Relaxed structures: Pm-3m SrTiO3(110) on P21/m Bi2In4S9(001)

2 cells of SrTiO3(110) on 1 of Bi2In4S9(001), with [001] along [010]; the film is strained by +0.8% and +0.6% in the plane and −0.3% along its normal. The learned potential PET-MAD placed the film on the substrate, for up to three pairs of terminations. DFT then relaxed up to 6 Å on each side of the interface, with the rest of the substrate held and the rest of the film rigid, and the same atoms of each slab alone.

The interface (8 Bi, 16 In, 42 O, 36 S, 14 Sr and 14 Ti atoms), relaxed in r2SCAN+rVV10:
130
Lattice="3.9248 0 0 0 11.127 0 0 0 64" pbc="T T F"
S 2.934 2.212 6.574
S 0.987 8.761 7.09
In 0.974 3.622 7.457
S 2.939 5.414 7.873
Bi 0.988 0.069 7.99
In 2.947 7.975 8.69
S 2.95 10.498 9.649
S 0.979 2.996 9.933
S 0.984 7.207 10.239
In 2.941 4.548 10.318
Bi 0.981 10.96 12.364
S 2.944 1.674 12.709
S 2.944 5.205 12.694
In 0.981 6.854 12.736
S 2.944 8.853 13.086
S 0.981 10.969 14.952
In 2.944 1.841 15.302
S 0.981 3.49 15.344
S 0.981 7.021 15.329
Bi 2.944 8.863 15.675
In 0.981 4.766 17.429
S 2.944 0.719 17.548
S 2.944 6.057 18.218
S 0.981 9.226 19.071
In 0.981 0.733 19.154
S 0.981 3.285 19.542
In 2.944 4.758 20.566
Bi 2.944 8.914 20.872
S 2.944 0.433 21.047
S 0.981 6.323 21.389
S 2.944 3.588 22.848
S 0.981 9.478 23.19
Bi 0.981 0.997 23.365
In 0.981 5.153 23.67
S 2.944 6.626 24.695
In 2.944 9.178 25.082
S 2.944 0.685 25.166
S 0.981 3.854 26.019
S 0.981 9.192 26.689
In 2.944 5.145 26.808
Bi 0.981 1.049 28.562
S 2.944 2.89 28.907
S 2.944 6.421 28.893
In 0.981 8.07 28.935
S 2.944 10.069 29.285
S 0.981 1.058 31.15
In 2.944 3.057 31.5
S 0.981 4.706 31.542
S 0.981 8.237 31.528
Bi 2.944 10.078 31.873
In 1.015 6.122 33.511
S 2.939 2.025 33.764
S 2.967 7.217 34.487
S 0.836 10.316 34.857
In 0.961 1.751 35.383
S 1.18 4.403 35.639
In 3.154 5.485 36.724
Bi 2.958 9.809 36.654
S 2.865 1.416 37.152
S 0.247 7.439 37.787
O 3.45 4.558 38.658
O 3.731 10.203 38.794
Sr 1.665 0.354 39.863
O 1.571 2.986 39.916
Ti 3.616 3.252 39.903
Sr 1.679 5.927 39.939
Ti 3.629 8.783 39.957
O 1.781 8.627 40.062
O 3.587 1.52 41.07
O 3.682 7.079 41.136
O 3.599 4.347 41.355
O 3.705 9.918 41.447
O 1.679 0.355 42.641
Ti 3.631 0.379 42.601
Sr 1.661 3.128 42.648
O 1.685 5.872 42.639
Ti 3.635 5.948 42.646
Sr 1.695 8.74 42.674
O 3.646 1.793 43.935
O 3.643 7.334 43.949
O 3.651 4.552 44.043
O 3.632 10.126 44.068
Sr 1.679 0.366 45.374
O 1.679 3.148 45.374
Ti 3.642 3.148 45.374
Sr 1.679 5.929 45.374
O 1.679 8.711 45.374
Ti 3.642 8.711 45.374
O 3.642 1.757 46.75
O 3.642 4.538 46.75
O 3.642 7.32 46.75
O 3.642 10.102 46.75
O 1.679 0.366 48.125
Ti 3.642 0.366 48.125
Sr 1.679 3.148 48.125
O 1.679 5.929 48.125
Ti 3.642 5.929 48.125
Sr 1.679 8.711 48.125
O 3.642 1.757 49.501
O 3.642 4.538 49.501
O 3.642 7.32 49.501
O 3.642 10.102 49.501
Sr 1.679 0.366 50.876
O 1.679 3.148 50.876
Ti 3.642 3.148 50.876
Sr 1.679 5.929 50.876
O 1.679 8.711 50.876
Ti 3.642 8.711 50.876
O 3.642 1.757 52.252
O 3.642 4.538 52.252
O 3.642 7.32 52.252
O 3.642 10.102 52.252
O 1.679 0.352 53.627
Ti 3.646 0.43 53.636
Sr 1.683 3.179 53.596
O 1.679 5.916 53.627
Ti 3.646 5.993 53.636
Sr 1.683 8.743 53.596
O 3.645 4.357 54.851
O 3.645 9.92 54.851
O 3.642 1.562 55.128
O 3.642 7.126 55.128
Sr 1.68 0.447 56.356
Ti 3.645 3.428 56.398
Sr 1.68 6.01 56.356
Ti 3.645 8.992 56.398
O 1.68 2.995 56.503
O 1.68 8.559 56.503
O 3.642 4.829 57.432
O 3.642 10.392 57.432

The strained slab of Pm-3m SrTiO3(110) alone (42 O, 14 Sr and 14 Ti atoms), relaxed in r2SCAN+rVV10:
70
Lattice="3.9248 0 0 0 11.127 0 0 0 32" pbc="T T F"
O 3.645 4.761 6.713
O 3.645 10.324 6.713
Sr 1.683 0.388 7.748
O 1.683 2.954 7.659
Sr 1.683 5.952 7.748
O 1.683 8.518 7.659
Ti 3.645 3.365 7.754
Ti 3.645 8.929 7.754
O 3.646 1.498 8.955
O 3.646 7.062 8.955
O 3.645 4.298 9.305
O 3.645 9.862 9.305
O 1.683 0.316 10.484
Ti 3.642 0.402 10.474
Sr 1.682 3.149 10.531
O 1.683 5.88 10.484
Ti 3.642 5.965 10.474
Sr 1.682 8.713 10.531
O 3.645 1.779 11.797
O 3.645 7.343 11.797
O 3.645 4.556 11.925
O 3.645 10.119 11.925
Sr 1.682 0.37 13.237
O 1.682 3.152 13.237
Ti 3.645 3.152 13.237
Sr 1.682 5.933 13.237
O 1.682 8.715 13.237
Ti 3.645 8.715 13.237
O 3.645 1.761 14.612
O 3.645 4.543 14.612
O 3.645 7.324 14.612
O 3.645 10.106 14.612
O 1.682 0.37 15.987
Ti 3.645 0.37 15.987
Sr 1.682 3.152 15.987
O 1.682 5.933 15.987
Ti 3.645 5.933 15.987
Sr 1.682 8.715 15.987
O 3.645 1.761 17.363
O 3.645 4.543 17.363
O 3.645 7.324 17.363
O 3.645 10.106 17.363
Sr 1.682 0.37 18.738
O 1.682 3.152 18.738
Ti 3.645 3.152 18.738
Sr 1.682 5.933 18.738
O 1.682 8.715 18.738
Ti 3.645 8.715 18.738
O 3.645 1.761 20.114
O 3.645 4.543 20.114
O 3.645 7.324 20.114
O 3.645 10.106 20.114
O 1.682 0.356 21.489
Ti 3.649 0.434 21.498
Sr 1.685 3.183 21.458
O 1.682 5.92 21.489
Ti 3.649 5.997 21.498
Sr 1.685 8.747 21.458
O 3.647 4.361 22.713
O 3.647 9.924 22.713
O 3.644 1.566 22.99
O 3.644 7.13 22.99
Sr 1.683 0.451 24.218
Sr 1.683 6.014 24.218
Ti 3.648 3.432 24.26
Ti 3.648 8.996 24.26
O 1.683 2.999 24.365
O 1.683 8.563 24.365
O 3.645 4.833 25.294
O 3.645 10.396 25.294

The interface (8 Bi, 16 In, 42 O, 36 S, 14 Sr and 14 Ti atoms), relaxed in r2SCAN+rVV10:
130
Lattice="3.9248 0 0 0 11.127 0 0 0 64.8" pbc="T T F"
S 2.253 0.038 6.728
In 1.527 2.415 7.174
S 3.44 3.932 7.15
In 0.333 10.594 8.377
S 0.827 8.088 8.486
S 0.979 1.736 9.519
In 3.086 3.481 9.995
Bi 2.799 7.756 10.329
S 2.897 10.298 10.562
S 1.104 5.033 10.686
S 2.944 2.372 12.303
S 0.981 8.262 12.645
Bi 0.981 10.908 12.82
In 0.981 3.938 13.126
S 2.944 5.41 14.15
In 2.944 7.962 14.538
S 2.944 10.596 14.621
S 0.981 2.639 15.474
S 0.981 7.976 16.144
In 2.944 3.929 16.263
Bi 0.981 10.96 18.017
S 2.944 5.205 18.348
S 2.944 1.674 18.363
In 0.981 6.854 18.39
S 2.944 8.853 18.74
S 0.981 10.969 20.606
In 2.944 1.841 20.956
S 0.981 3.49 20.998
S 0.981 7.021 20.983
Bi 2.944 8.863 21.328
In 0.981 4.766 23.082
S 2.944 0.719 23.201
S 2.944 6.057 23.871
S 0.981 9.226 24.724
In 0.981 0.733 24.808
S 0.981 3.285 25.196
In 2.944 4.758 26.22
Bi 2.944 8.914 26.525
S 2.944 0.433 26.701
S 0.981 6.323 27.043
S 2.944 3.588 28.501
S 0.981 9.478 28.843
Bi 0.981 0.997 29.018
In 0.981 5.153 29.324
S 2.944 6.626 30.348
In 2.944 9.178 30.736
S 2.944 0.685 30.82
S 0.981 3.854 31.673
S 0.981 9.192 32.343
In 2.944 5.145 32.462
Bi 0.972 1.189 34.471
S 2.92 6.418 34.543
In 0.955 8.038 34.524
S 2.933 3.001 34.741
S 2.949 10.154 34.891
S 1.02 1.141 37.097
S 0.986 8.193 37.07
In 2.782 3.309 37.346
Bi 2.921 9.948 37.416
S 0.82 4.837 37.565
O 2.912 2.593 39.426
O 2.93 8.114 39.51
Sr 0.965 6.708 40.017
Sr 0.96 1.298 40.456
O 0.967 9.819 40.517
Ti 2.936 3.904 40.713
Ti 2.933 9.442 40.672
O 0.974 4.086 40.761
O 2.936 5.757 41.551
O 2.927 0.17 41.668
O 2.936 2.843 42.145
O 2.936 8.472 42.176
Ti 2.873 6.732 43.183
O 0.968 1.223 43.291
Ti 2.926 1.155 43.26
O 0.99 6.774 43.27
Sr 0.965 3.952 43.381
Sr 0.965 9.508 43.37
O 2.939 5.304 44.515
O 2.93 10.877 44.555
O 2.93 2.534 44.728
O 2.938 8.097 44.721
Sr 0.968 1.181 46.012
O 0.968 3.963 46.012
Ti 2.931 3.963 46.012
Sr 0.968 6.744 46.012
O 0.968 9.526 46.012
Ti 2.931 9.526 46.012
O 2.931 2.572 47.387
O 2.931 5.354 47.387
O 2.931 8.135 47.387
O 2.931 10.917 47.387
O 0.968 1.181 48.763
Ti 2.931 1.181 48.763
Sr 0.968 3.963 48.763
O 0.968 6.744 48.763
Ti 2.931 6.744 48.763
Sr 0.968 9.526 48.763
O 2.931 2.572 50.138
O 2.931 5.354 50.138
O 2.931 8.135 50.138
O 2.931 10.917 50.138
Sr 0.968 1.181 51.513
O 0.968 3.963 51.513
Ti 2.931 3.963 51.513
Sr 0.968 6.744 51.513
O 0.968 9.526 51.513
Ti 2.931 9.526 51.513
O 2.931 2.572 52.889
O 2.931 5.354 52.889
O 2.931 8.135 52.889
O 2.931 10.917 52.889
Sr 0.971 3.931 54.233
Sr 0.971 9.495 54.233
Ti 2.935 1.117 54.273
O 0.968 1.194 54.264
Ti 2.935 6.681 54.273
O 0.968 6.758 54.264
O 2.933 2.754 55.488
O 2.933 8.317 55.488
O 2.93 5.548 55.765
O 2.93 11.112 55.765
Sr 0.969 1.1 56.994
Ti 2.934 3.682 57.035
Sr 0.969 6.664 56.994
Ti 2.934 9.246 57.035
O 0.969 4.115 57.14
O 0.969 9.678 57.14
O 2.931 2.282 58.069
O 2.931 7.845 58.069

The interface (8 Bi, 16 In, 42 O, 36 S, 14 Sr and 14 Ti atoms), relaxed in r2SCAN+rVV10:
130
Lattice="3.9248 0 0 0 11.127 0 0 0 71.68" pbc="T T F"
Bi 0.971 10.991 7.393
S 2.934 1.51 7.755
S 0.973 10.216 9.758
In 2.935 0.742 10.659
S 0.974 2.454 10.681
S 2.941 10.638 12.818
In 0.979 3.542 12.851
S 2.941 4.879 13.516
S 0.98 8.017 14.433
In 0.979 10.613 14.445
S 0.981 2.07 14.879
In 2.944 3.542 15.903
Bi 2.944 7.698 16.209
S 2.944 10.344 16.384
S 0.981 5.108 16.726
S 2.944 2.372 18.184
S 0.981 8.262 18.527
Bi 0.981 10.908 18.702
In 0.981 3.938 19.007
S 2.944 5.41 20.031
In 2.944 7.962 20.419
S 2.944 10.596 20.503
S 0.981 2.639 21.356
S 0.981 7.976 22.026
In 2.944 3.929 22.145
Bi 0.981 10.96 23.899
S 2.944 1.674 24.244
S 2.944 5.205 24.23
In 0.981 6.854 24.272
S 2.944 8.853 24.622
S 0.981 10.969 26.487
In 2.944 1.841 26.837
S 0.981 3.49 26.879
S 0.981 7.021 26.864
Bi 2.944 8.863 27.21
In 0.981 4.766 28.964
S 2.944 0.719 29.083
S 2.944 6.057 29.753
S 0.981 9.226 30.606
In 0.981 0.733 30.69
S 0.981 3.285 31.077
In 2.944 4.758 32.102
Bi 2.944 8.914 32.407
S 2.944 0.433 32.582
S 0.981 6.323 32.924
S 2.944 3.588 34.383
S 0.981 9.478 34.725
Bi 0.981 0.997 34.9
In 0.981 5.153 35.206
S 2.943 6.68 36.192
In 2.943 9.246 36.639
S 2.943 0.709 36.675
S 0.981 3.876 37.614
In 2.943 5.231 38.243
S 0.981 9.245 38.273
In 0.979 7.997 40.382
S 2.942 6.267 40.456
S 2.941 9.507 41.378
Bi 2.935 9.433 43.916
S 0.972 7.685 44.267
O 0.969 4.848 45.698
O 0.97 10.542 45.664
Sr 2.929 6.178 46.487
O 2.933 3.115 46.73
O 2.934 8.834 46.69
Ti 0.969 3.522 46.803
Ti 0.968 9.088 46.759
Sr 2.93 0.586 46.875
O 0.974 7.281 47.892
O 0.971 1.684 47.986
O 0.973 4.503 48.327
O 0.97 10.072 48.29
Ti 0.936 6.178 49.424
O 2.935 0.508 49.508
Ti 0.958 0.599 49.511
Sr 2.927 3.392 49.546
O 2.943 6.117 49.469
Sr 2.926 8.905 49.536
O 0.97 1.984 50.808
O 0.974 7.567 50.771
O 0.974 4.772 50.924
O 0.972 10.331 50.931
Sr 2.932 0.579 52.235
Ti 0.97 3.361 52.235
O 2.932 3.361 52.235
Sr 2.932 6.143 52.235
Ti 0.97 8.924 52.235
O 2.932 8.924 52.235
O 0.97 1.97 53.61
O 0.97 4.752 53.61
O 0.97 7.533 53.61
O 0.97 10.315 53.61
Ti 0.97 0.579 54.985
O 2.932 0.579 54.985
Sr 2.932 3.361 54.985
Ti 0.97 6.143 54.985
O 2.932 6.143 54.985
Sr 2.932 8.924 54.985
O 0.97 1.97 56.361
O 0.97 4.752 56.361
O 0.97 7.533 56.361
O 0.97 10.315 56.361
Sr 2.932 0.579 57.736
Ti 0.97 3.361 57.736
O 2.932 3.361 57.736
Sr 2.932 6.143 57.736
Ti 0.97 8.924 57.736
O 2.932 8.924 57.736
O 0.97 1.97 59.112
O 0.97 4.752 59.112
O 0.97 7.533 59.112
O 0.97 10.315 59.112
Ti 0.974 0.643 60.496
O 2.932 0.566 60.487
Sr 2.935 3.392 60.456
O 2.932 6.129 60.487
Ti 0.974 6.207 60.496
Sr 2.935 8.956 60.456
O 0.972 4.57 61.711
O 0.972 10.133 61.711
O 0.969 1.776 61.988
O 0.969 7.339 61.988
Sr 2.933 0.66 63.216
Sr 2.933 6.223 63.216
Ti 0.973 3.641 63.258
Ti 0.973 9.205 63.258
O 2.933 3.209 63.363
O 2.933 8.772 63.363
O 0.97 5.042 64.292
O 0.97 10.605 64.292
